Relaxed structures: I4/mmm In(101) on Pm-3m LaPd3(111)

3 cells of In(101) on 1 of LaPd3(111), with [13-1] along [10-1]; the film is strained by +3.3% and +2.6% in the plane and −5.1% along its normal. The learned potential PET-MAD placed the film on the substrate, for up to three pairs of terminations. DFT then relaxed up to 6 Å on each side of the interface, with the rest of the substrate held and the rest of the film rigid, and the same atoms of each slab alone.

The interface (In15La5Pd15), relaxed in r2SCAN+rVV10:
35
Lattice="5.9167 0 0 -2.9584 5.124 0 0 0 35.84" pbc="T T F"
La -0.003 3.428 6.507
Pd 1.499 0.871 6.737
Pd 4.416 0.872 6.739
Pd 2.961 3.404 6.74
Pd -1.444 2.587 9.047
Pd 1.448 2.583 9.046
Pd 0 5.091 9.048
La 0.001 0.003 9.063
Pd 0 1.708 11.466
La 2.958 1.708 11.466
Pd -1.479 4.27 11.466
Pd 1.479 4.27 11.466
La 0.01 3.428 13.815
Pd 1.46 0.843 13.894
Pd 4.464 0.848 13.908
Pd 2.967 3.455 13.89
Pd 1.573 2.525 16.212
Pd 4.412 2.544 16.223
Pd 2.978 0.067 16.272
La 0.033 0.004 16.452
In 0.04 3.36 18.32
In 2.97 1.81 18.476
In 5.2 0.022 19.735
In 0.448 3.07 21.343
In 3.419 1.97 21.505
In -1.845 5.09 21.944
In 3.022 0.048 24.244
In 0.064 1.756 24.244
In 3.022 3.464 24.244
In 5.006 0.025 26.755
In 2.048 1.733 26.755
In -0.91 3.441 26.755
In 1.073 0.022 29.383
In 4.031 1.73 29.383
In 1.073 3.438 29.383

The strained slab of I4/mmm In(101) alone (In15), relaxed in r2SCAN+rVV10:
15
Lattice="5.9167 0 0 -2.9584 5.124 0 0 0 24" pbc="T T F"
In 5.093 0.118 6.949
In 2.136 1.824 6.95
In -0.822 3.534 6.947
In 1.183 0.181 9.559
In 4.142 1.892 9.559
In 1.182 3.599 9.559
In 3.129 0.145 11.998
In 0.171 1.853 11.998
In 3.129 3.562 11.998
In 5.113 0.122 14.509
In 2.155 1.83 14.509
In -0.803 3.538 14.509
In 1.179 0.119 17.137
In 4.138 1.827 17.137
In 1.179 3.535 17.137
